Relaxed point defects in TiSiPt (F-43m)

Each is one defect in a periodic cell, named by the atoms that it adds and removes. Nearby atoms may have rearranged, and its site needn't be the most stable one. Unless it was free, the lattice is the bulk crystal's, which may come from another functional.

One interstitial H atom (HPt16Si16Ti16, charge -1), loosely relaxed in r2SCAN+rVV10:
49
Lattice="-5.8543 5.8543 -5.8543 5.8543 5.8543 -5.8543 -5.8543 -5.8543 -5.8543" pbc="T T T"
Si -2.925 2.919 -14.625
Si -5.829 5.818 -14.615
Pt -4.37 4.364 -13.156
Ti -0.039 0.041 -11.665
Ti -8.759 2.928 -11.725
Si -5.846 2.919 -11.708
Ti -2.877 2.887 -11.662
Ti -5.851 5.84 -11.688
Si -2.935 5.859 -11.721
Ti -2.94 8.766 -11.727
Si -0.004 8.788 -11.709
Pt -10.173 1.44 -10.269
Pt -1.484 4.466 -10.269
Pt -1.458 10.207 -10.251
Pt -4.427 1.466 -10.249
Pt -7.319 4.382 -10.243
Pt 1.46 7.313 -10.246
H -1.283 1.632 -10.028
Ti -0.146 2.785 -8.918
Si -2.925 -2.916 -8.789
Ti -8.758 -0.014 -8.781
Si -5.841 0 -8.789
Ti -2.859 0.064 -8.835
Ti -5.871 2.932 -8.777
Si 2.898 2.918 -8.789
Si -2.964 2.953 -8.758
Si -0.001 5.823 -8.786
Ti -2.937 5.871 -8.782
Ti 0.007 8.76 -8.781
Pt 1.436 4.355 -7.352
Pt -4.365 -1.443 -7.35
Pt -7.317 1.466 -7.326
Pt -4.415 4.409 -7.301
Pt -1.46 7.313 -7.329
Pt -1.484 1.444 -7.234
Si -5.831 -2.906 -5.888
Ti -5.848 0.018 -5.872
Si 0 2.924 -5.88
Si -2.919 5.845 -5.862
Ti -0.012 5.837 -5.873
Si 2.901 5.831 -5.877
Si -2.937 -0.014 -5.849
Ti -2.938 2.929 -5.833
Pt 1.461 1.463 -4.394
Pt -1.458 4.382 -4.393
Ti -2.943 -0.019 -2.942
Si -0.006 -0.001 -2.917
Ti 0.007 2.929 -2.947
Pt -1.464 1.459 -1.498

One interstitial H atom (HPt36Si36Ti36, charge +1), relaxed in r2SCAN+rVV10:
109
Lattice="0 -5.8543 11.7086 11.7086 0 5.8543 -5.8543 11.7086 0" pbc="T T T"
Pt 1.462 1.455 1.461
Pt -1.466 4.388 1.463
Si 2.837 2.978 2.836
Si -0.004 -0.005 2.928
Ti 2.927 -0.011 2.926
Ti -0.02 2.921 2.929
Ti -2.926 5.851 2.929
Si -0.006 5.855 2.923
Si -2.928 8.778 2.926
Ti 0 8.781 2.929
H 4.154 3.129 4.158
Pt 1.467 -1.461 4.391
Pt -1.466 1.458 4.394
Pt 4.398 1.479 4.4
Pt 1.452 4.391 4.388
Pt -1.464 7.317 4.39
Pt 4.391 7.314 4.392
Pt 1.462 10.248 4.389
Ti -0.002 -0.006 5.856
Si 2.92 -0.001 5.859
Ti 5.855 -0.003 5.854
Si 8.783 -0.005 5.854
Si -0.012 2.923 5.855
Ti 2.892 2.938 5.895
Si 5.904 2.935 5.905
Ti 8.791 2.92 5.855
Si -2.928 5.85 5.853
Ti -0.001 5.853 5.857
Si 2.925 5.854 5.853
Ti 5.858 5.851 5.857
Si 8.78 5.852 5.855
Ti -2.925 8.778 5.853
Si -0.001 8.779 5.851
Ti 2.929 8.779 5.854
Si 5.855 8.778 5.854
Ti 5.856 11.703 5.853
Pt 4.389 -1.461 7.314
Pt 1.459 1.461 7.322
Pt 7.323 1.453 7.324
Pt -1.464 4.387 7.318
Pt 4.391 4.386 7.322
Pt -4.389 7.315 7.315
Pt 1.464 7.317 7.315
Pt 7.319 7.317 7.318
Pt 4.393 10.242 7.318
Ti 0.002 -2.934 8.779
Si 2.926 -2.93 8.773
Si -0.006 -0.006 8.783
Ti 2.927 -0.004 8.784
Si 5.852 -0.005 8.782
Ti 8.785 -0.009 8.785
Si -2.93 2.923 8.781
Ti -0.003 2.924 8.785
Si 2.926 2.923 8.792
Ti 5.857 2.921 8.792
Si 8.778 2.923 8.784
Ti -2.926 5.85 8.78
Si 0 5.85 8.777
Ti 2.928 5.851 8.781
Si 5.856 5.851 8.782
Ti 0.002 8.779 8.776
Si 2.927 8.777 8.778
Ti 5.857 8.777 8.782
Pt 1.462 -1.467 10.242
Pt 7.318 -1.468 10.244
Pt -1.467 1.462 10.245
Pt 4.39 1.46 10.247
Pt -4.389 4.389 10.246
Pt 1.463 4.388 10.243
Pt 7.319 4.387 10.247
Pt -1.461 7.316 10.24
Pt 4.392 7.315 10.242
Si -0.003 -2.929 11.704
Ti 2.93 -2.932 11.687
Si 5.854 -2.931 11.696
Ti 8.787 -2.932 11.705
Ti -0.001 -0.003 11.709
Si 2.919 0.001 11.704
Ti 5.858 -0.002 11.708
Si 8.777 -0.006 11.71
Ti -2.925 2.924 11.71
Si -0.003 2.925 11.707
Ti 2.928 2.924 11.71
Si 5.853 2.923 11.711
Ti 8.78 2.922 11.713
Si 2.93 5.848 11.704
Ti 5.857 5.85 11.708
Si -2.925 5.85 11.703
Ti 0.002 5.85 11.704
Si 5.854 8.777 11.707
Pt 7.322 -4.394 13.167
Pt 4.387 -1.463 13.159
Pt 10.244 -1.468 13.171
Pt 1.46 1.465 13.171
Pt 7.317 1.459 13.174
Pt -1.463 4.395 13.175
Pt 4.392 4.387 13.173
Ti 5.893 -2.915 14.599
Si 8.791 -2.932 14.635
Ti 2.926 0.008 14.634
Si 5.851 -0.002 14.635
Ti 8.783 -0.005 14.636
Si 2.926 2.927 14.635
Ti 5.857 2.923 14.638
Ti 2.933 5.85 14.635
Si 5.856 5.849 14.633
Si 0.005 5.854 14.63
Pt 10.247 -4.395 16.098
Pt 7.321 -1.469 16.1

One interstitial H atom (HPt36Si36Ti36, atomic moments summing to 0.8 μB), relaxed in r2SCAN+rVV10:
109
Lattice="0 -5.8543 11.7086 11.7086 0 5.8543 -5.8543 11.7086 0" pbc="T T T"
Pt 1.463 1.462 1.46
Pt -1.468 4.385 1.466
Si -0.004 -0.001 2.925
Ti 2.925 -0.004 2.926
Ti 0.001 2.923 2.924
Si 2.928 2.923 2.922
Ti -2.932 5.849 2.926
Si -0.005 5.852 2.925
Si -2.936 8.782 2.925
Ti 0.001 8.78 2.92
Pt 1.455 -1.461 4.389
Pt -1.461 1.467 4.384
Pt 4.396 1.461 4.38
Pt 1.466 4.391 4.384
Pt -1.468 7.322 4.381
Pt 4.389 7.316 4.388
Pt 1.463 10.242 4.386
Si 2.937 -0.011 5.84
Ti 5.856 -0.005 5.849
Si 0.002 2.93 5.85
Ti 2.938 2.923 5.846
Si 5.856 2.925 5.846
Si -2.94 5.863 5.84
Ti 0 5.861 5.847
Ti -2.93 8.78 5.85
Si -0.001 8.779 5.847
Ti 0 0.007 5.862
Si 8.778 -0.004 5.851
Ti -2.921 2.926 5.859
Ti 8.78 2.923 5.852
Ti 5.855 5.85 5.85
Si 8.766 5.841 5.864
Si 2.926 5.853 5.852
Ti 2.927 8.778 5.852
Si 5.849 8.778 5.853
Ti 5.853 11.705 5.855
Pt 4.395 -1.47 7.313
Pt 1.514 1.448 7.298
Pt 7.315 1.461 7.313
Pt -1.481 4.441 7.298
Pt 4.392 4.388 7.312
Pt -4.398 7.321 7.313
Pt 1.463 7.318 7.314
Pt 7.307 7.316 7.321
Pt 4.388 10.243 7.315
H -1.11 1.789 7.725
Ti -0.049 2.877 8.732
Ti -0.003 -2.933 8.782
Si 2.925 -2.928 8.775
Si 0.001 -0.002 8.78
Ti 2.937 -0.006 8.778
Si 5.856 -0.005 8.778
Ti 8.784 -0.001 8.78
Si -2.933 2.931 8.781
Si 2.918 2.93 8.783
Ti 5.852 2.921 8.779
Si 8.776 2.922 8.78
Si 0.003 5.846 8.783
Ti 2.923 5.846 8.774
Si 5.848 5.848 8.78
Ti -2.931 5.861 8.779
Ti 0.004 8.776 8.782
Si 2.924 8.779 8.778
Ti 5.847 8.779 8.784
Pt 1.464 -1.467 10.245
Pt 7.319 -1.464 10.245
Pt 4.392 1.46 10.241
Pt -4.398 4.392 10.244
Pt 1.459 4.387 10.24
Pt 7.315 4.384 10.243
Pt -1.466 7.319 10.242
Pt 4.385 7.313 10.242
Pt -1.484 1.447 10.299
Si -0.005 -2.931 11.707
Ti 2.928 -2.93 11.707
Si 5.853 -2.93 11.704
Ti 8.783 -2.931 11.708
Si 11.702 -2.928 11.704
Ti -0.002 -0.007 11.717
Si 2.927 -0.002 11.706
Ti 5.856 -0.002 11.71
Si 8.78 0.002 11.709
Ti -2.934 2.924 11.718
Si 0.003 2.931 11.699
Ti 2.923 2.918 11.701
Si 5.851 2.924 11.704
Ti -0.004 5.847 11.702
Si 2.923 5.85 11.702
Ti 5.854 5.849 11.704
Si -2.929 5.853 11.705
Pt 7.318 -4.395 13.165
Pt 4.39 -1.467 13.168
Pt 10.246 -1.471 13.173
Pt 1.463 1.46 13.172
Pt 7.308 1.469 13.174
Pt -1.468 4.39 13.17
Pt 4.385 4.39 13.165
Ti 5.86 -2.931 14.628
Si 8.778 -2.93 14.632
Ti 2.93 -0.004 14.634
Si 5.853 -0.002 14.631
Ti 8.789 0.007 14.633
Si 2.924 2.924 14.631
Ti 5.847 2.926 14.632
Ti 2.925 5.85 14.633
Si -0.001 5.85 14.628
Si 5.848 5.853 14.629
Pt 10.242 -4.394 16.097
Pt 7.318 -1.463 16.09
